Relaxed structures: P-3m1 La2O3(0001) on Fm-3m PbTe(111)

8 cells of La2O3(0001) on 6 of PbTe(111), with [11-20] along [1-21]; the film is strained by +1.6% and +1.6% in the plane and −1.9% along its normal. The learned potential PET-MAD placed the film on the substrate, for up to three pairs of terminations. DFT then relaxed up to 6 Å on each side of the interface, with the rest of the substrate held and the rest of the film rigid, and the same atoms of each slab alone.

The interface (48 La, 72 O, 36 Pb and 36 Te atoms), relaxed in r2SCAN+rVV10:
192
Lattice="0 7.9703 0 -13.8051 0 0 0 0 53.76" pbc="T T F"
Pb -13.794 0.081 6.874
Pb -9.192 0.081 6.874
Pb -4.591 0.081 6.874
Te -11.498 6.653 8.343
Te -6.896 6.653 8.343
Te -2.294 6.653 8.343
Te -9.21 2.635 8.359
Te -4.608 2.635 8.359
Te -0.006 2.635 8.359
Pb -11.504 1.402 10.112
Pb -6.903 1.402 10.112
Pb -2.301 1.402 10.112
Pb -13.797 5.352 10.44
Pb -9.196 5.352 10.44
Pb -4.594 5.352 10.44
Te -9.203 0 12.171
Te -4.602 0 12.171
Te 0 0 12.171
Te -11.504 3.985 12.171
Te -6.902 3.985 12.171
Te -2.301 3.985 12.171
Pb -9.203 2.657 14.05
Pb -4.602 2.657 14.05
Pb 0 2.657 14.05
Pb -11.504 6.642 14.05
Pb -6.902 6.642 14.05
Pb -2.301 6.642 14.05
Te -11.504 1.328 15.928
Te -6.902 1.328 15.928
Te -2.301 1.328 15.928
Te -9.203 5.314 15.928
Te -4.602 5.314 15.928
Te 0 5.314 15.928
Pb -9.203 0 17.807
Pb -4.602 0 17.807
Pb 0 0 17.807
Pb -11.504 3.985 17.807
Pb -6.902 3.985 17.807
Pb -2.301 3.985 17.807
Te -9.203 2.657 19.685
Te -4.602 2.657 19.685
Te 0 2.657 19.685
Te -11.504 6.642 19.685
Te -6.902 6.642 19.685
Te -2.301 6.642 19.685
Pb -11.504 1.328 21.564
Pb -6.902 1.328 21.564
Pb -2.301 1.328 21.564
Pb -9.203 5.314 21.564
Pb -4.602 5.314 21.564
Pb 0 5.314 21.564
Te -9.211 0.044 23.44
Te -4.602 0.032 23.399
Te -0.004 0.026 23.416
Te -11.509 3.993 23.448
Te -6.907 3.984 23.43
Te -2.296 3.961 23.416
Pb -2.293 6.66 25.081
Pb -11.437 6.6 25.175
Pb -6.976 6.617 25.154
Pb -4.586 2.519 25.41
Pb -0.044 2.547 25.441
Pb -9.189 2.633 25.54
Te -9.181 5.521 27.068
Te -2.328 1.144 27.152
Te -0.119 5.431 27.186
Te -6.848 1.234 27.256
Te -11.539 1.301 27.35
Te -4.54 5.435 27.284
Pb -6.795 3.909 28.498
Pb -2.321 3.869 28.482
Pb -11.611 3.991 28.483
O -5.685 3.397 30.672
O -12.598 3.477 30.733
O -5.634 7.423 30.747
O -12.542 7.375 30.794
O -9.067 1.5 30.885
O -2.147 5.402 30.863
O -2.172 1.44 31.157
La -11.407 1.412 31.306
La -4.531 1.409 31.314
La -4.514 5.438 31.347
O -9.069 5.459 31.25
La -0.987 7.367 31.271
La -7.877 7.512 31.259
La -11.42 5.502 31.543
La -7.981 3.408 31.628
La -0.989 3.428 31.596
O -6.737 1.383 32.76
O -13.501 1.467 32.847
O -13.653 5.466 32.822
O -10.357 3.325 32.896
O -3.474 3.529 32.886
O -6.55 5.395 32.867
O -3.469 7.321 32.889
O -10.406 7.563 32.895
La -9.167 1.41 34.298
La -2.249 1.421 34.264
La -12.51 3.405 34.325
La -5.59 3.467 34.312
La -9.107 5.451 34.288
La -2.247 5.452 34.301
La -5.632 7.395 34.284
La -12.568 7.47 34.304
O -7.969 3.444 34.826
O -1.071 3.419 34.835
O -4.482 1.435 34.941
O -11.374 5.44 34.906
O -7.978 7.402 34.908
O -1.086 7.446 34.912
O -11.403 1.45 35.028
O -4.484 5.43 35.021
O -9.108 1.445 36.722
O -2.205 1.445 36.722
O -12.559 3.438 36.722
O -5.657 3.438 36.722
O -9.108 5.43 36.722
O -2.205 5.43 36.722
O -12.559 7.423 36.722
O -5.657 7.423 36.722
La -11.407 1.445 37.355
La -4.505 1.445 37.355
La -7.956 3.437 37.355
La -1.054 3.437 37.355
La -11.407 5.43 37.355
La -4.505 5.43 37.355
La -7.956 7.423 37.355
La -1.054 7.423 37.355
O -13.71 1.444 38.812
O -6.807 1.444 38.812
O -10.258 3.436 38.812
O -3.356 3.436 38.812
O -13.71 5.429 38.812
O -6.807 5.429 38.812
O -10.258 7.421 38.812
O -3.356 7.421 38.812
La -9.105 1.445 40.27
La -2.203 1.445 40.27
La -12.557 3.437 40.27
La -5.654 3.437 40.27
La -9.105 5.43 40.27
La -2.203 5.43 40.27
La -12.557 7.423 40.27
La -5.654 7.423 40.27
O -11.406 1.444 40.904
O -4.504 1.444 40.904
O -7.955 3.437 40.904
O -1.052 3.437 40.904
O -11.406 5.43 40.904
O -4.504 5.43 40.904
O -7.955 7.422 40.904
O -1.052 7.422 40.904
O -9.105 1.446 42.667
O -2.203 1.446 42.667
O -12.557 3.439 42.667
O -5.654 3.439 42.667
O -9.105 5.431 42.667
O -2.203 5.431 42.667
O -12.557 7.424 42.667
O -5.654 7.424 42.667
La -11.41 1.443 43.316
La -4.507 1.443 43.316
La -7.958 3.436 43.316
La -1.056 3.436 43.316
La -11.41 5.428 43.316
La -4.507 5.428 43.316
La -7.958 7.421 43.316
La -1.056 7.421 43.316
O -13.706 1.452 44.772
O -6.804 1.452 44.772
O -10.255 3.444 44.772
O -3.352 3.444 44.772
O -13.706 5.437 44.772
O -6.804 5.437 44.772
O -10.255 7.429 44.772
O -3.352 7.429 44.772
La -9.105 1.442 46.278
La -2.202 1.442 46.278
La -12.556 3.434 46.278
La -5.653 3.434 46.278
La -9.105 5.427 46.278
La -2.202 5.427 46.278
La -12.556 7.419 46.278
La -5.653 7.419 46.278
O -11.405 1.443 46.87
O -4.503 1.443 46.87
O -7.954 3.435 46.87
O -1.051 3.435 46.87
O -11.405 5.428 46.87
O -4.503 5.428 46.87
O -7.954 7.421 46.87
O -1.051 7.421 46.87

The strained slab of P-3m1 La2O3(0001) alone (48 La and 72 O atoms), relaxed in r2SCAN+rVV10:
120
Lattice="0 7.9703 0 -13.8051 0 0 0 0 30.24" pbc="T T F"
O -2.245 1.449 7.202
O -9.149 1.45 7.202
O -12.591 3.444 7.18
O -5.689 3.443 7.182
O -9.146 5.438 7.204
O -2.245 5.437 7.203
O -12.593 7.429 7.259
O -5.691 7.429 7.259
La -11.445 1.465 7.779
La -4.54 1.464 7.779
La -7.98 3.443 7.766
La -1.078 3.444 7.766
La -11.442 5.423 7.779
La -4.543 5.423 7.78
La -8.011 7.431 7.777
La -1.109 7.428 7.776
O -13.751 1.487 9.249
O -6.853 1.486 9.248
O -10.317 3.445 9.241
O -3.414 3.443 9.241
O -13.751 5.4 9.249
O -6.845 5.401 9.25
O -10.259 7.427 9.259
O -3.357 7.428 9.258
La -9.135 1.449 10.696
La -2.233 1.449 10.696
La -12.599 3.444 10.697
La -5.696 3.443 10.697
La -9.137 5.437 10.696
La -2.233 5.437 10.696
La -12.584 7.429 10.692
La -5.682 7.427 10.692
O -11.44 1.445 11.324
O -4.538 1.444 11.323
O -7.998 3.444 11.338
O -1.095 3.443 11.339
O -11.44 5.443 11.325
O -4.537 5.442 11.325
O -7.978 7.428 11.327
O -1.075 7.429 11.327
O -9.139 1.451 13.114
O -2.236 1.451 13.114
O -12.59 3.443 13.114
O -5.687 3.443 13.114
O -9.139 5.436 13.114
O -2.236 5.436 13.114
O -12.59 7.429 13.114
O -5.687 7.429 13.114
La -11.438 1.451 13.746
La -4.536 1.451 13.746
La -7.987 3.443 13.746
La -1.085 3.443 13.746
La -11.438 5.436 13.746
La -4.536 5.436 13.746
La -7.987 7.428 13.746
La -1.085 7.428 13.746
O -13.74 1.45 15.204
O -6.838 1.45 15.204
O -10.289 3.442 15.204
O -3.387 3.442 15.204
O -13.74 5.435 15.204
O -6.838 5.435 15.204
O -10.289 7.427 15.204
O -3.387 7.427 15.204
La -9.136 1.451 16.662
La -2.234 1.451 16.662
La -12.588 3.443 16.662
La -5.685 3.443 16.662
La -9.136 5.436 16.662
La -2.234 5.436 16.662
La -12.588 7.428 16.662
La -5.685 7.428 16.662
O -11.437 1.45 17.296
O -4.535 1.45 17.296
O -7.986 3.443 17.296
O -1.083 3.443 17.296
O -11.437 5.435 17.296
O -4.535 5.435 17.296
O -7.986 7.428 17.296
O -1.083 7.428 17.296
O -9.136 1.452 19.059
O -2.234 1.452 19.059
O -12.588 3.445 19.059
O -5.685 3.445 19.059
O -9.136 5.437 19.059
O -2.234 5.437 19.059
O -12.588 7.43 19.059
O -5.685 7.43 19.059
La -11.441 1.449 19.708
La -4.538 1.449 19.708
La -7.989 3.442 19.708
La -1.087 3.442 19.708
La -11.441 5.434 19.708
La -4.538 5.434 19.708
La -7.989 7.427 19.708
La -1.087 7.427 19.708
O -13.737 1.457 21.164
O -6.834 1.457 21.164
O -10.286 3.45 21.164
O -3.383 3.45 21.164
O -13.737 5.443 21.164
O -6.834 5.443 21.164
O -10.286 7.435 21.164
O -3.383 7.435 21.164
La -9.136 1.448 22.67
La -2.233 1.448 22.67
La -12.587 3.44 22.67
La -5.684 3.44 22.67
La -9.136 5.433 22.67
La -2.233 5.433 22.67
La -12.587 7.425 22.67
La -5.684 7.425 22.67
O -11.436 1.449 23.262
O -4.534 1.449 23.262
O -7.985 3.441 23.262
O -1.082 3.441 23.262
O -11.436 5.434 23.262
O -4.534 5.434 23.262
O -7.985 7.426 23.262
O -1.082 7.426 23.262
